Relaxed crystal structures

Cd2UF8 (I-42m), relaxed in r2SCAN+U:
{"group": "I-42m", "cell": {"a": 5.288, "c": 11.599}, "sites": [["Cd", "4e", 0, 0, 0.3203], ["U", "2a", 0, 0, 0], ["F", "8i", 0.1897, 0.1897, 0.1701], ["F", "8i", 0.2237, 0.2237, 0.4402]]}

CaUF6 (Amm2), relaxed in r2SCAN+U:
{"group": "Amm2", "cell": {"a": 7.047, "b": 3.983, "c": 7.148}, "sites": [["Ca", "2a", 0, 0, 0], ["U", "2b", 0.5, 0, 0.3587], ["F", "2a", 0, 0, 0.6724], ["F", "2b", 0.5, 0, 0.691], ["F", "4c", 0.1967, 0, 0.3467], ["F", "4c", 0.3364, 0, 0.0168]]}

CaUF6 (P21/m), relaxed in r2SCAN+U:
{"group": "P2_1/m", "cell": {"a": 6.519, "b": 7.036, "c": 4.491, "beta": 89.57}, "sites": [["U", "2e", 0.3613, 0.25, 0.0743], ["Ca", "2e", 0.8703, 0.25, 0.4543], ["F", "2e", 0.5083, 0.25, 0.5954], ["F", "2e", 0.0424, 0.25, 0.9046], ["F", "4f", 0.1705, 0.0633, 0.3739], ["F", "4f", 0.6592, 0.0658, 0.1248]]}

ThUF9 (P422), relaxed in r2SCAN+U:
{"group": "P422", "cell": {"a": 5.451, "c": 4.655}, "sites": [["Th", "1a", 0, 0, 0], ["U", "1d", 0.5, 0.5, 0.5], ["F", "1b", 0, 0, 0.5], ["F", "8p", 0.3487, 0.2, 0.24]]}

MnUF6 (P21/m), relaxed in r2SCAN+U:
{"group": "P2_1/m", "cell": {"a": 6.175, "b": 6.947, "c": 4.597, "beta": 91.26}, "sites": [["U", "2e", 0.3576, 0.25, 0.0661], ["Mn", "2e", 0.8664, 0.25, 0.4705], ["F", "2e", 0.523, 0.25, 0.606], ["F", "2e", 0.0351, 0.25, 0.8661], ["F", "4f", 0.1573, 0.0654, 0.356], ["F", "4f", 0.6694, 0.0653, 0.1437]]}

LuUF8 (P-42m), relaxed in r2SCAN+U:
{"group": "P-42m", "cell": {"a": 4.962, "c": 5.099}, "sites": [["Lu", "1a", 0, 0, 0], ["U", "1b", 0.5, 0.5, 0.5], ["F", "4n", 0.2175, 0.2175, 0.3303], ["F", "4n", 0.2867, 0.2867, 0.8229]]}

LuPaF8 (P-42m), relaxed in r2SCAN+U:
{"group": "P-42m", "cell": {"a": 4.991, "c": 5.111}, "sites": [["Lu", "1a", 0, 0, 0], ["Pa", "1b", 0.5, 0.5, 0.5], ["F", "4n", 0.2171, 0.2171, 0.325], ["F", "4n", 0.2859, 0.2859, 0.8201]]}

ScUF8 (P-4), relaxed in r2SCAN+U:
{"group": "P-4", "cell": {"a": 4.819, "c": 5.016}, "sites": [["Sc", "1a", 0, 0, 0], ["U", "1d", 0.5, 0.5, 0.5], ["F", "4h", 0.1834, 0.2438, 0.3279], ["F", "4h", 0.2491, 0.3083, 0.8306]]}

InF3 (R-3c), relaxed in r2SCAN+U:
{"group": "R-3c", "cell": {"a": 5.304, "c": 14.592}, "sites": [["In", "6b", 0, 0, 0], ["F", "18e", 0.6322, 0, 0.25]]}

LuUF8 (P-4), relaxed in r2SCAN+U:
{"group": "P-4", "cell": {"a": 4.923, "c": 5.101}, "sites": [["Lu", "1a", 0, 0, 0], ["U", "1d", 0.5, 0.5, 0.5], ["F", "4h", 0.1828, 0.2518, 0.3299], ["F", "4h", 0.2543, 0.3199, 0.8225]]}
